Relaxed structures from a DFT study of interstitial F in amorphous Ga-Zn oxide (Ga:Zn = 1:1)

They can include metastable forms and reference structures, such as a clean host or a free molecule. Learned potentials proposed many of the starting structures, and made any amorphous part.

A periodic cell (FGa36O90Zn36, charge -1), relaxed in r2SCAN:
163
Lattice="12.6973 0 0 0 12.6973 0 0 0 12.6973" pbc="T T T"
O 8.031 0.986 0.072
O 5.393 1.077 0.096
Zn 7.063 7.311 0.085
O 0.456 7.227 0.257
Zn 6.73 2.481 0.46
Zn 3.604 1.11 0.765
O 7.17 11.299 0.948
O 2.889 11.998 0.939
Ga 0.611 5.48 0.99
Zn 11.982 8.781 1.226
O 10.293 12.333 1.296
O 7.831 8.462 1.445
Ga 11.285 1.315 1.506
O 5.84 6.211 1.546
Zn 1.045 11.875 1.489
Ga 8.441 12.583 1.506
Zn 10.096 4.63 1.627
O 0.374 1.035 1.812
O 3.082 8.105 1.766
O 0.569 10.03 1.995
O 7.095 3.379 2.14
Ga 6.884 9.852 2.142
O 1.922 4.852 2.213
O 11.858 5.388 2.161
O 10.444 2.791 2.315
O 8.714 5.795 2.415
O 10.733 8.022 2.538
O 3.542 1.8 2.596
Ga 6.961 5.163 2.575
Zn 4.684 7.402 2.644
Ga 8.945 7.635 2.639
Ga 1.815 8.942 2.752
Zn 2.248 3.105 2.871
O 7.911 0.698 3.053
O 5.529 9.09 3.114
Ga 11.759 6.752 3.383
O 0.827 7.426 3.352
O 7.978 10.618 3.391
Ga 7.452 2.379 3.625
Ga 1.997 6.009 3.651
O 4.943 11.916 3.7
Zn 0.485 1.017 3.776
Ga 3.666 0.501 3.89
O 11.267 0.808 3.896
O 1.933 12.425 3.933
Zn 6.804 12.136 4.012
Ga 10.45 2.462 4.137
O 3.692 6.416 4.144
O 6.421 5.227 4.321
O 2.536 9.656 4.295
Zn 4.454 10.131 4.324
O 8.389 7.983 4.429
O 1.521 2.471 4.626
O 8.799 2.954 4.745
O 6.154 2.221 4.915
Zn 10.733 11.95 4.911
Ga 1.501 10.983 4.972
O 1.087 5.311 5.081
O 11.233 6.537 5.096
Ga 8.2 9.853 5.076
O 12.434 10.911 5.284
O 11.486 3.346 5.445
Zn 7.217 6.599 5.389
O 9.985 10.173 5.418
Zn 5.68 3.972 5.58
O 3.868 0.902 5.712
Ga 0.604 3.668 5.671
O 7.283 11.464 5.768
Zn 9.772 7.527 5.885
Ga 3.875 6.423 5.987
O 9.767 0.472 6.146
Zn 0.334 6.753 6.212
Zn 5.628 0.911 6.312
O 5.52 7.218 6.282
O 4.561 9.953 6.341
Zn 2.191 1.186 6.488
Zn 10.507 4.906 6.455
O 8.768 5.957 6.475
Ga 11.47 9.743 6.492
Zn 8.09 2.719 6.611
O 2.361 7.096 6.731
O 4.178 4.706 6.801
O 7.606 8.968 6.772
O 1.972 11.537 6.757
Zn 11.018 1.71 6.891
O 0.268 0.993 6.956
Ga 8.367 12.351 6.955
O 12.683 8.48 7.07
Ga 5.795 8.832 7.111
O 6.758 3.999 7.349
O 7.169 1.05 7.446
O 9.796 3.243 7.457
O 0.96 3.634 7.491
O 10.191 8.463 7.621
Ga 3.41 10.67 7.571
Ga 0.333 11.975 7.624
O 11.751 5.944 7.683
O 11.444 11.115 7.735
Zn 8.06 5.522 8.163
Ga 8.7 9.369 8.235
Zn 2.806 3.626 8.297
Ga 5.399 4.853 8.285
O 8.687 11.22 8.329
O 2.605 1.625 8.438
Ga 2.289 7.723 8.428
Ga 11.725 7.688 8.615
O 4.421 11.818 8.597
O 2.52 9.518 8.672
Zn 0.457 2.102 8.751
F 11.246 1.35 8.871
O 6.401 6.26 8.888
Zn 0.08 4.974 8.978
O 5.726 9.092 8.959
Ga 9.784 3.226 9.287
O 3.768 6.947 9.256
Zn 7.019 1.155 9.445
O 0.883 7.007 9.441
Ga 3.683 0.558 9.487
O 0.542 11.793 9.499
O 4.306 4.141 9.59
Zn 11.293 10.954 9.637
O 8.886 4.809 9.707
O 5.171 1.56 9.925
O 1.685 4.319 9.937
Ga 5.45 7.491 9.879
O 12.143 9.189 9.929
Zn 5.534 10.78 9.888
O 8.703 1.918 9.964
O 11.463 3.744 9.964
O 8.607 9.242 10.06
Zn 1.26 9.939 10.099
O 10.916 6.953 10.348
Zn 8.517 11.164 10.31
Zn 2.946 5.701 10.436
O 6.919 12.135 10.519
O 0.669 1.85 10.703
O 2.76 12.46 10.916
Ga 0.917 0.09 11.031
O 10.196 11.875 10.983
Ga 4.771 2.955 11.052
Ga 9.654 5.73 11.073
Zn 12.608 7.577 11.153
Ga 1.676 3.235 11.425
Zn 9.766 8.481 11.39
Zn 9.483 1.077 11.472
O 5.529 7.288 11.661
O 2.302 9.522 11.691
Ga 11.527 3.393 11.777
O 5.035 10.869 11.781
O 8.749 6.963 12.019
O 3.226 2.603 12.055
O 5.86 3.926 12.118
Ga 3.261 11.028 12.148
O 2.992 5.946 12.304
O 0.1 11.829 12.345
Ga 6.246 12.255 12.292
O 11.047 1.757 12.393
O 10.254 4.57 12.383
O 0.425 4.027 12.536
Zn 4.882 5.571 12.61
Zn 2.562 7.821 12.634
O 10.814 9.543 12.611
Ga 11.033 11.341 12.562

A periodic cell (FGa36O90Zn36, charge -1), relaxed in HSE06:
163
Lattice="12.6973 0 0 0 12.6973 0 0 0 12.6973" pbc="T T T"
O 5.398 1.05 0.127
O 8.031 0.993 0.073
Zn 7.072 7.308 0.074
O 0.45 7.216 0.258
Zn 6.711 2.478 0.457
Zn 3.608 1.1 0.772
O 7.175 11.294 0.947
O 2.879 11.988 0.931
Ga 0.606 5.478 0.993
Zn 11.968 8.78 1.231
O 10.283 12.34 1.288
O 7.829 8.453 1.449
Zn 1.031 11.859 1.449
Ga 11.278 1.314 1.495
O 5.837 6.214 1.54
Ga 8.433 12.587 1.497
Zn 10.101 4.63 1.637
O 0.351 0.999 1.804
O 3.064 8.123 1.778
O 0.548 10.031 2.017
O 7.092 3.382 2.139
Ga 6.892 9.846 2.136
O 1.927 4.883 2.208
O 11.864 5.389 2.172
O 10.463 2.786 2.323
O 8.707 5.794 2.409
O 10.728 8.005 2.539
O 3.541 1.811 2.593
Ga 6.955 5.165 2.564
Zn 4.676 7.414 2.634
Ga 8.943 7.629 2.639
Ga 1.799 8.95 2.767
Zn 2.267 3.137 2.868
O 7.9 0.696 3.04
O 5.512 9.115 3.085
Ga 11.76 6.75 3.391
O 0.819 7.436 3.371
O 7.982 10.607 3.382
Ga 7.46 2.377 3.614
Ga 1.988 6.021 3.658
Zn 0.488 1.022 3.758
O 4.936 11.952 3.761
Ga 3.663 0.543 3.911
O 11.271 0.803 3.917
Zn 6.812 12.124 4.004
O 1.944 12.45 3.976
Ga 10.463 2.455 4.14
O 3.683 6.428 4.14
O 6.421 5.244 4.305
O 2.523 9.676 4.298
Zn 4.452 10.147 4.319
O 8.393 7.985 4.424
O 1.491 2.505 4.568
O 8.808 2.933 4.735
O 6.17 2.239 4.905
Zn 10.746 11.957 4.947
Ga 1.528 11.008 5.002
O 1.081 5.313 5.08
O 11.232 6.539 5.099
Ga 8.236 9.857 5.066
Zn 7.218 6.603 5.387
O 10.039 10.143 5.375
O 11.487 3.339 5.456
O 12.486 11.001 5.465
Zn 5.676 3.99 5.556
O 3.863 1.002 5.714
Ga 0.609 3.664 5.662
O 7.331 11.454 5.746
Zn 9.763 7.515 5.885
Ga 3.878 6.439 5.976
O 9.773 0.465 6.175
Zn 0.331 6.753 6.215
Zn 5.621 0.967 6.312
O 5.519 7.233 6.272
O 4.579 9.962 6.345
Zn 2.201 1.117 6.547
Zn 10.506 4.909 6.458
O 8.763 5.953 6.48
Ga 11.444 9.73 6.544
Zn 8.087 2.728 6.602
O 2.364 7.106 6.719
O 4.182 4.725 6.775
O 7.622 8.97 6.764
O 2.017 11.559 6.78
Zn 11.015 1.728 6.891
O 0.267 0.972 6.966
Ga 8.356 12.359 6.958
O 12.675 8.478 7.087
Ga 5.812 8.838 7.102
O 6.743 3.996 7.334
O 7.163 1.052 7.444
O 9.782 3.258 7.463
O 0.967 3.611 7.481
Ga 0.286 11.923 7.549
O 10.188 8.461 7.623
Ga 3.434 10.664 7.585
O 11.759 5.944 7.687
O 11.387 11.096 7.782
Zn 8.047 5.498 8.166
Ga 8.7 9.374 8.233
Zn 2.798 3.61 8.305
Ga 5.385 4.856 8.26
O 8.634 11.217 8.322
Ga 2.296 7.715 8.416
O 2.618 1.611 8.464
Ga 11.729 7.675 8.624
O 4.429 11.808 8.618
Zn 0.482 2.057 8.739
O 2.532 9.503 8.657
F 11.238 1.395 8.866
O 6.39 6.25 8.869
Zn 0.071 4.945 8.974
O 5.734 9.079 8.95
O 3.769 6.935 9.243
Ga 9.783 3.224 9.29
O 0.911 6.987 9.447
Ga 3.693 0.543 9.509
Zn 7.018 1.149 9.453
O 0.549 11.781 9.457
O 4.303 4.132 9.559
O 8.888 4.806 9.711
Zn 11.33 10.94 9.679
O 5.17 1.554 9.946
O 1.68 4.296 9.938
Ga 5.447 7.477 9.863
O 12.168 9.166 9.937
Zn 5.549 10.764 9.896
O 8.702 1.922 9.966
O 11.445 3.763 9.984
O 8.628 9.252 10.051
Zn 1.282 9.939 10.08
O 10.923 6.947 10.344
Zn 8.528 11.173 10.298
Zn 2.893 5.721 10.422
O 6.921 12.126 10.534
O 0.666 1.828 10.697
O 2.75 12.436 10.91
Ga 0.912 0.065 10.997
Ga 4.752 2.972 11.029
O 10.197 11.874 10.989
Ga 9.659 5.726 11.069
Zn 12.617 7.562 11.148
Ga 1.663 3.211 11.419
Zn 9.769 8.476 11.384
Zn 9.48 1.082 11.475
O 5.547 7.283 11.639
O 2.303 9.521 11.688
Ga 11.522 3.409 11.788
O 5.031 10.862 11.785
O 3.22 2.589 12.034
O 8.752 6.961 12.002
O 5.84 3.917 12.107
Ga 3.261 11.019 12.148
O 2.999 5.962 12.283
O 0.085 11.818 12.313
Ga 6.24 12.241 12.297
O 11.039 1.776 12.395
O 10.262 4.588 12.393
O 0.43 4.024 12.536
Zn 4.885 5.581 12.595
O 10.81 9.547 12.612
Ga 11.021 11.341 12.566
Zn 2.555 7.824 12.65
